Relaxed structures: Fm-3m ThN(100) on Fm-3m MgS(100)

1 cell of ThN(100) on 1 of MgS(100), with [01-1] along [011]; the film is strained by +0.4% and +0.4% in the plane and +0.0% along its normal. The learned potential PET-MAD placed the film on the substrate, for up to three pairs of terminations. DFT then relaxed up to 6 Å on each side of the interface, with the rest of the substrate held and the rest of the film rigid, and the same atoms of each slab alone.

The interface (7 Mg, 5 N, 7 S and 5 Th atoms), relaxed in r2SCAN+rVV10:
24
Lattice="3.6629 0 0 0 3.6629 0 0 0 43.2" pbc="T T F"
S 1.83 1.828 7.426
Mg 3.66 3.662 7.609
Mg 1.831 1.831 10.037
S 3.662 3.66 10.117
Mg 0 0 12.681
S 1.831 1.831 12.681
S 0 0 15.271
Mg 1.831 1.831 15.271
Mg 0 0 17.861
S 1.831 1.831 17.861
Mg 1.831 1.831 20.417
S 3.663 0 20.488
S 1.831 1.832 22.984
Mg 3.662 0 23.258
N 3.662 0 25.589
Th 1.83 1.832 25.805
Th 3.661 0.001 28.326
N 1.83 1.832 28.304
N 3.661 0.001 30.851
Th 1.83 1.832 30.851
Th 0.001 3.661 33.348
N 1.833 1.833 33.488
N 0.003 0.004 35.794
Th 1.832 1.829 35.86

The strained slab of Fm-3m ThN(100) alone (5 N and 5 Th atoms), relaxed in r2SCAN+rVV10:
10
Lattice="3.6629 0 0 0 3.6629 0 0 0 23.04" pbc="T T F"
N 3.653 0.007 6.44
Th 1.822 1.84 6.46
N 1.821 1.84 8.868
Th 3.653 0.009 8.998
N 3.653 0.008 11.519
Th 1.822 1.839 11.519
Th 3.655 0.005 14.016
N 1.825 1.84 14.157
N 3.658 0.011 16.462
Th 1.824 1.836 16.528
